Relaxed structures from a DFT study of these cases:
- an inhibitor layer of HCOOH (bound by HCOOH → CHO2* + ½ H2) on bare W(110)
- a full inhibitor layer of HCOOH (bound by HCOOH → CHO2* + ½ H2) on bare W(110)

They can include metastable forms and reference structures, such as a clean host or a free molecule. Learned potentials proposed many of the starting structures, and made any amorphous part.

A slab (C10H10O20W84), relaxed in r2SCAN+rVV10 with the first 42 atoms held:
124
Lattice="12.9382 0 0 -5.9863 11.47 0 0 0 22.5" pbc="T T F"
W 3.862 0.273 6
W 11.586 0.819 6
W 6.373 1.365 6
W 1.159 1.912 6
W 8.883 2.458 6
W 3.669 3.004 6
W -1.545 3.55 6
W 6.179 4.096 6
W 0.965 4.643 6
W 8.69 5.189 6
W 3.476 5.735 6
W -1.738 6.281 6
W 5.986 6.827 6
W 0.772 7.374 6
W 8.497 7.92 6
W 3.283 8.466 6
W -1.931 9.012 6
W 5.793 9.558 6
W 0.579 10.104 6
W -4.635 10.651 6
W 3.09 11.197 6
W 0 0 8.235
W 7.724 0.546 8.235
W 2.51 1.092 8.235
W 10.235 1.639 8.235
W 5.021 2.185 8.235
W -0.193 2.731 8.235
W 7.531 3.277 8.235
W 2.317 3.823 8.235
W 10.042 4.37 8.235
W 4.828 4.916 8.235
W -0.386 5.462 8.235
W 7.338 6.008 8.235
W 2.124 6.554 8.235
W -3.09 7.101 8.235
W 4.635 7.647 8.235
W -0.579 8.193 8.235
W 7.145 8.739 8.235
W 1.931 9.285 8.235
W -3.283 9.832 8.235
W 4.441 10.378 8.235
W -0.772 10.924 8.235
W 6.376 1.38 10.449
W -1.939 8.994 10.445
W 3.866 0.262 10.459
W 11.592 0.823 10.467
W 1.168 1.904 10.474
W 8.888 2.457 10.463
W 3.665 3.002 10.47
W -1.538 3.547 10.469
W 6.178 4.096 10.472
W 0.963 4.646 10.47
W 8.695 5.188 10.463
W 3.472 5.735 10.464
W -1.739 6.284 10.469
W 5.99 6.827 10.461
W 0.767 7.37 10.469
W 8.492 7.929 10.47
W 3.286 8.466 10.467
W 5.786 9.565 10.467
W 0.58 10.1 10.466
W -4.63 10.65 10.472
W 3.084 11.201 10.465
W -0.78 10.919 12.552
W 12.914 0.042 12.676
W 7.728 0.52 12.669
W 2.506 1.078 12.708
W 10.202 1.679 12.672
W 5.044 2.145 12.668
W -0.228 2.74 12.681
W 7.516 3.283 12.661
W 2.363 3.811 12.678
W 9.999 4.382 12.672
W 4.843 4.904 12.66
W -0.348 5.468 12.682
W 7.317 6.025 12.66
W 2.151 6.518 12.678
W -3.071 7.098 12.672
W 4.627 7.676 12.671
W -0.578 8.184 12.691
W 7.146 8.726 12.671
W 1.924 9.301 12.671
W -3.275 9.844 12.695
W 4.446 10.369 12.673
O 7.29 3.16 14.747
O 5.064 5.027 14.746
O 7.1 5.951 14.744
O 7.387 8.797 14.75
O 7.971 0.576 14.757
O 2.518 1.345 14.768
O 9.955 1.611 14.75
O 5.268 2.203 14.761
O -0.27 2.993 14.759
O 2.429 3.579 14.759
O 9.929 4.613 14.752
O -0.316 5.228 14.762
O 2.396 6.593 14.755
O -3.131 6.844 14.75
O 4.386 7.616 14.752
O -0.367 8.402 14.771
O 1.712 9.228 14.757
O -3.501 9.69 14.761
O 4.685 10.458 14.753
O 6.693 11.444 14.758
C 8.966 1.092 15.333
C 2.494 2.464 15.345
C 6.289 2.659 15.333
C -0.294 4.109 15.34
C 6.074 5.518 15.325
C 9.837 5.728 15.332
C 3.389 7.109 15.332
C 0.673 8.821 15.344
C -4.517 9.222 15.335
C 5.689 10.949 15.334
H 8.973 1.089 16.428
H 2.53 2.467 16.439
H 6.316 2.616 16.428
H -0.296 4.108 16.436
H 6.054 5.567 16.42
H 9.783 5.727 16.426
H 3.386 7.118 16.428
H 0.669 8.843 16.439
H -4.504 9.184 16.429
H 5.688 10.946 16.429
